Relaxed surfaces of Pr12Ni6Zn (Im-3)

Miller indices refer to the conventional cell with roughly a = 10.1 Å. A slab's termination, or an adsorbate's site, needn't be the most stable one. Unless it was free, the lattice is the bulk crystal's, which may come from another functional.

A (110) slab (24 Ni, 48 Pr and 4 Zn atoms), relaxed in r2SCAN:
76
Lattice="8.7168 0 0 -2.9056 16.4365 0 0 0 29.7944" pbc="T T F"
Zn 0.117 0.118 8.481
Pr 2.75 1.912 8.574
Pr 5.726 10.251 8.646
Ni -0.64 11.643 8.843
Pr -0.053 14.565 9.014
Pr 7.772 3.285 9.121
Pr 2.172 11.579 9.177
Pr 5.762 6.343 9.297
Ni 4.756 3.332 9.396
Pr 0.085 8.507 9.832
Pr 5.848 0.328 9.93
Pr 2.282 5.327 9.888
Pr 5.072 13.715 9.961
Ni -0.75 5.611 10.564
Ni 2.097 13.849 10.587
Ni 6.451 9.157 11.056
Ni 4.949 11.243 11.121
Pr 0.78 0.512 11.316
Ni 3.757 1.194 11.265
Ni 2.467 3.134 11.305
Pr 3.573 8.714 11.301
Pr -0.741 11.819 11.406
Pr 5.306 3.738 11.891
Ni 0.845 6.793 11.939
Ni 3.585 14.829 12.183
Pr 0.114 3.851 12.639
Pr 0.68 15.143 12.665
Pr 6.599 6.998 12.756
Pr 2.791 12.061 12.786
Pr 2.901 5.928 13.549
Pr 6.551 0.761 13.565
Pr 0.71 9.061 13.593
Pr 5.877 14.06 13.634
Pr 5.855 10.344 13.919
Ni 0.733 0.481 14.043
Pr 2.975 2.064 14.015
Ni 3.619 8.76 14.041
Zn -0.089 12.276 14.742
Zn 5.9 4.16 15.052
Ni 2.192 7.677 15.754
Pr 2.837 14.372 15.78
Ni 5.078 15.956 15.752
Pr -0.044 6.093 15.875
Pr -0.065 2.376 16.161
Pr 5.101 7.375 16.202
Pr 2.91 10.509 16.245
Pr -0.74 15.676 16.23
Pr 3.02 4.376 17.009
Pr -0.788 9.439 17.038
Pr 5.132 1.294 17.13
Pr 5.698 12.585 17.155
Ni 2.226 1.608 17.611
Ni 4.966 9.643 17.856
Pr 0.505 12.698 17.904
Pr 6.553 4.618 18.388
Pr 2.238 7.723 18.493
Ni 3.344 13.303 18.489
Ni 2.054 15.242 18.529
Pr 5.032 15.924 18.479
Ni 0.863 5.193 18.674
Ni -0.64 7.28 18.739
Ni 3.714 2.588 19.208
Ni 6.561 10.825 19.23
Pr 0.739 2.721 19.834
Pr 3.529 11.11 19.907
Pr -0.037 16.108 19.865
Pr 5.726 7.93 19.962
Ni 1.055 13.105 20.399
Pr 0.049 10.094 20.497
Pr 3.639 4.857 20.618
Pr -1.961 13.151 20.673
Pr 5.864 1.872 20.78
Ni 6.451 4.793 20.951
Pr 0.085 6.186 21.148
Pr 3.061 14.525 21.221
Zn 5.694 16.318 21.314

A (110) slab (12 Ni, 24 Pr and 2 Zn atoms), relaxed in r2SCAN with the first 14 atoms held:
38
Lattice="8.7168 0 0 -2.9056 8.2183 0 0 0 28.9388" pbc="T T F"
Ni -0.702 6.66 12.198
Pr 0.051 3.841 12.721
Pr 2.207 6.89 12.721
Pr 2.207 0.834 13.577
Pr 5.761 5.86 13.577
Ni 8.015 0.496 14.038
Pr 5.761 2.09 14.042
Zn 2.906 4.109 14.897
Pr 0.051 6.128 15.753
Ni -2.204 7.722 15.756
Pr 0.051 2.359 16.218
Pr 3.604 7.384 16.218
Pr 3.604 1.328 17.073
Pr 5.761 4.378 17.073
Zn 8.56 0.111 8.477
Pr 5.934 1.968 8.678
Ni 3.731 3.526 8.998
Pr 0.837 3.297 9.101
Pr 2.982 6.331 9.101
Pr 2.882 0.271 9.931
Pr 6.516 5.411 9.931
Ni 0.771 5.619 10.578
Pr 7.995 0.51 11.321
Ni 5.053 1.108 11.335
Ni 6.451 3.085 11.335
Pr 3.558 3.648 11.574
Ni 6.571 1.517 17.712
Pr 2.224 4.591 18.214
Ni -0.713 5.181 18.536
Ni 0.688 7.164 18.536
Pr -2.231 7.742 18.469
Ni 5.056 2.589 19.244
Pr -0.692 2.858 19.883
Pr 2.886 7.918 19.883
Pr 2.852 1.89 20.629
Pr 4.98 4.899 20.629
Ni 2.051 4.713 20.786
Pr -0.133 6.258 21.145

A (100) slab (18 Ni, 36 Pr and 3 Zn atoms), relaxed in r2SCAN:
57
Lattice="10.0653 0 0 0 10.0653 0 0 0 29.5354" pbc="T T F"
Pr 0 1.733 7.969
Pr 0 8.332 7.969
Pr 2.02 5.033 8.084
Pr 8.046 5.033 8.084
Ni 5.033 0 8.55
Pr 3.228 1.925 9.629
Pr 6.837 1.925 9.629
Ni 0 3.786 9.607
Ni 0 6.28 9.607
Pr 3.228 8.14 9.629
Pr 6.837 8.14 9.629
Zn 5.033 5.033 9.915
Ni 1.244 0 9.959
Ni 8.822 0 9.959
Ni 5.033 0 10.921
Pr 1.938 5.033 11.589
Pr 8.128 5.033 11.589
Pr 0 1.863 11.728
Pr 0 8.202 11.728
Pr 5.033 3.144 12.801
Pr 5.033 6.922 12.801
Pr 3.086 0 12.851
Pr 6.979 0 12.851
Ni 0 5.033 13.555
Zn 0 0 14.768
Ni 5.033 1.201 14.768
Pr 1.878 3.1 14.768
Pr 8.187 3.1 14.768
Ni 3.847 5.033 14.768
Ni 6.218 5.033 14.768
Pr 1.878 6.965 14.768
Pr 8.187 6.965 14.768
Ni 5.033 8.864 14.768
Ni 0 5.033 15.981
Pr 3.086 0 16.685
Pr 6.979 0 16.685
Pr 5.033 3.144 16.734
Pr 5.033 6.922 16.734
Pr 0 1.863 17.808
Pr 0 8.202 17.808
Pr 1.938 5.033 17.946
Pr 8.128 5.033 17.946
Ni 5.033 0 18.614
Ni 1.244 0 19.576
Ni 8.822 0 19.576
Zn 5.033 5.033 19.621
Pr 3.228 1.925 19.907
Pr 6.837 1.925 19.907
Ni 0 3.786 19.929
Ni 0 6.28 19.929
Pr 3.228 8.14 19.907
Pr 6.837 8.14 19.907
Ni 5.033 0 20.985
Pr 2.02 5.033 21.451
Pr 8.046 5.033 21.451
Pr 0 1.733 21.567
Pr 0 8.332 21.567

A (211) slab (18 Ni, 36 Pr and 3 Zn atoms), relaxed in r2SCAN:
57
Lattice="8.7168 0 0 0 14.2344 0 0 0 28.4957" pbc="T T F"
Pr 5.872 8.237 7.884
Pr 0.163 5.994 8.32
Pr 2.126 9.262 8.855
Ni 7.785 9.993 8.85
Pr 3.591 5.689 9.357
Pr 6.722 3.442 9.681
Ni 0.937 3.636 9.702
Ni 6.564 6.232 9.658
Pr 3.017 1.932 9.94
Ni 4.826 8.216 10.297
Pr 0.07 12.185 10.27
Pr 5.161 11.022 10.47
Zn 5.794 0.169 10.706
Pr 7.944 8.525 10.961
Ni 2.14 10.557 11.147
Ni 3.459 4.434 11.668
Pr 0.589 5.134 11.788
Pr 8.637 1.362 11.888
Pr 2.856 7.973 12.2
Pr 2.94 13.383 12.172
Pr 5.754 5.837 12.37
Ni 2.185 2.675 12.573
Pr 5.082 2.277 12.994
Ni 3.703 10.748 12.961
Pr 6.559 12.855 13.436
Pr 0.746 10.617 13.651
Ni 0.666 13.396 13.699
Pr 5.826 9.314 13.968
Zn 0 7.117 14.248
Pr 2.891 4.921 14.527
Ni 8.051 0.838 14.797
Pr 7.971 3.617 14.845
Pr 2.158 1.38 15.059
Ni 5.014 3.487 15.534
Pr 3.635 11.957 15.502
Ni 6.532 11.56 15.922
Pr 2.963 8.398 16.126
Pr 5.776 0.852 16.324
Pr 5.861 6.262 16.296
Pr 0.08 12.873 16.608
Pr 8.128 9.101 16.708
Ni 5.258 9.801 16.827
Ni 6.577 3.677 17.349
Pr 0.772 5.709 17.534
Zn 2.922 14.065 17.789
Pr 3.556 3.212 18.025
Pr 8.647 2.05 18.226
Ni 3.891 6.019 18.199
Pr 5.7 12.302 18.556
Ni 2.153 8.002 18.838
Ni 7.78 10.599 18.794
Pr 1.995 10.793 18.814
Pr 5.126 8.545 19.138
Ni 0.932 4.241 19.645
Pr 6.591 4.973 19.641
Pr 8.554 8.241 20.176
Pr 2.845 5.997 20.611

A (111) slab (24 Ni, 48 Pr and 4 Zn atoms), relaxed in r2SCAN:
76
Lattice="14.2344 0 0 7.1172 12.3274 0 0 0 25.6798" pbc="T T F"
Pr 10.949 0.49 8.044
Pr 2.067 2.6 8.044
Pr 8.336 9.237 8.044
Ni 8.227 1.052 8.137
Ni 3.915 4.676 8.137
Ni 9.209 6.599 8.137
Pr 15.711 6.204 8.264
Pr 11.752 7.947 8.264
Pr 15.241 10.504 8.264
Pr 5.745 2.451 8.474
Pr 9.239 3.75 8.474
Pr 6.367 6.126 8.474
Zn 0 0 8.928
Pr 12.979 3.389 9.181
Pr 19.044 9.546 9.181
Pr 10.68 11.72 9.181
Ni 11.117 5.464 9.425
Ni 18.179 6.895 9.425
Ni 13.408 12.296 9.425
Ni 15.256 4.49 10.329
Ni 10.494 9.197 10.329
Ni 16.953 10.968 10.329
Pr 8.41 1.004 10.871
Pr 3.782 4.542 10.871
Pr 9.16 6.781 10.871
Pr 13.022 6.436 11.263
Pr 16.384 8.06 11.263
Pr 13.297 10.159 11.263
Pr 12.052 0.282 11.39
Pr 1.336 1.749 11.39
Pr 7.964 10.296 11.39
Zn 7.117 4.109 11.465
Ni 13.458 3.705 12.009
Ni 18.532 9.802 12.009
Ni 10.714 11.148 12.009
Pr 4.93 1.243 12.131
Pr 10.693 3.648 12.131
Pr 5.729 7.436 12.131
Pr 15.623 4.891 13.548
Pr 10.659 8.68 13.548
Pr 16.422 11.084 13.548
Ni 10.638 1.18 13.671
Ni 2.82 2.525 13.671
Ni 7.894 8.623 13.671
Zn 14.234 8.218 14.215
Pr 13.388 2.031 14.29
Pr 20.016 10.579 14.29
Pr 9.3 12.045 14.29
Pr 8.055 2.168 14.417
Pr 4.968 4.268 14.417
Pr 8.33 5.891 14.417
Pr 12.192 5.547 14.809
Pr 17.57 7.785 14.809
Pr 12.942 11.323 14.809
Ni 4.399 1.36 15.351
Ni 10.857 3.13 15.351
Ni 6.095 7.838 15.351
Ni 7.944 0.032 16.255
Ni 3.173 5.432 16.255
Ni 10.235 6.864 16.255
Pr 10.672 0.608 16.498
Pr 2.308 2.782 16.498
Pr 8.372 8.938 16.498
Zn 0 0 16.751
Pr 14.985 6.201 17.205
Pr 12.112 8.577 17.205
Pr 15.606 9.877 17.205
Pr 6.111 1.824 17.416
Pr 9.6 4.381 17.416
Pr 5.641 6.123 17.416
Ni 12.142 5.729 17.543
Ni 17.436 7.651 17.543
Ni 13.125 11.275 17.543
Pr 13.016 3.09 17.635
Pr 19.285 9.727 17.635
Pr 10.403 11.837 17.635
